Relaxed point defects in CdZn3Te4 (P-43m)

Each is one defect in a periodic cell, named by the atoms that it adds and removes. Nearby atoms may have rearranged, and its site needn't be the most stable one. Unless it was free, the lattice is the bulk crystal's, which may come from another functional.

One interstitial Ar atom (ArCd8Te32Zn24), relaxed in r2SCAN+rVV10 with the lattice free:
65
Lattice="12.4406 -0.0123 0.0123 -0.0123 12.4406 -0.0124 12.4406 12.416 12.4406" pbc="T T T"
Zn 9.265 9.343 0.004
Cd 6.189 12.42 -0.003
Ar 13.938 4.671 1.527
Te 4.707 4.564 1.634
Te 10.713 4.59 1.608
Te 7.808 7.825 1.61
Te 14.019 7.896 1.608
Te 4.6 10.797 1.607
Te 10.784 10.801 1.61
Te 14.045 13.901 1.634
Te 7.812 14.008 1.607
Zn 9.276 6.199 3.109
Zn 6.218 9.325 3.094
Zn 12.41 9.333 3.109
Zn 9.283 12.39 3.094
Zn 15.548 12.354 3.137
Zn 6.242 15.501 3.125
Zn 15.616 6.237 3.205
Zn 12.359 15.433 3.193
Te 10.802 7.806 4.591
Te 7.812 10.796 4.611
Te 14.03 10.784 4.63
Te 10.74 13.985 4.641
Te 17.02 14.016 4.61
Te 7.812 17.019 4.618
Te 17.064 7.856 4.653
Te 14.045 16.992 4.725
Zn 9.315 9.294 6.209
Zn 15.517 9.313 6.248
Cd 12.42 12.407 6.219
Cd 18.63 12.407 6.219
Zn 9.283 15.532 6.236
Cd 12.387 18.65 6.227
Cd 18.629 18.617 6.219
Zn 15.548 15.489 6.272
Te 14.033 7.813 7.837
Te 20.243 7.803 7.832
Te 10.793 10.806 7.82
Te 17.034 10.784 7.842
Te 14.03 13.996 7.842
Te 20.253 14.003 7.842
Te 10.784 17.016 7.825
Te 17.041 17.006 7.842
Zn 12.427 9.331 9.295
Zn 15.517 12.378 9.313
Zn 21.756 12.404 9.345
Zn 12.41 15.517 9.294
Zn 18.659 15.519 9.313
Zn 15.52 18.627 9.293
Zn 21.706 18.61 9.295
Zn 18.62 21.722 9.332
Te 14.019 17.018 10.73
Te 23.148 20.317 10.737
Te 14.033 10.789 10.814
Te 20.243 10.794 10.823
Te 17.064 13.973 10.77
Te 23.243 14.022 10.832
Te 20.248 17.004 10.813
Te 17.002 20.235 10.82
Cd 24.726 18.739 12.315
Zn 15.616 15.421 12.389
Zn 21.717 15.504 12.44
Cd 18.65 18.637 12.417
Zn 15.52 21.761 12.427
Cd 24.828 24.816 12.417
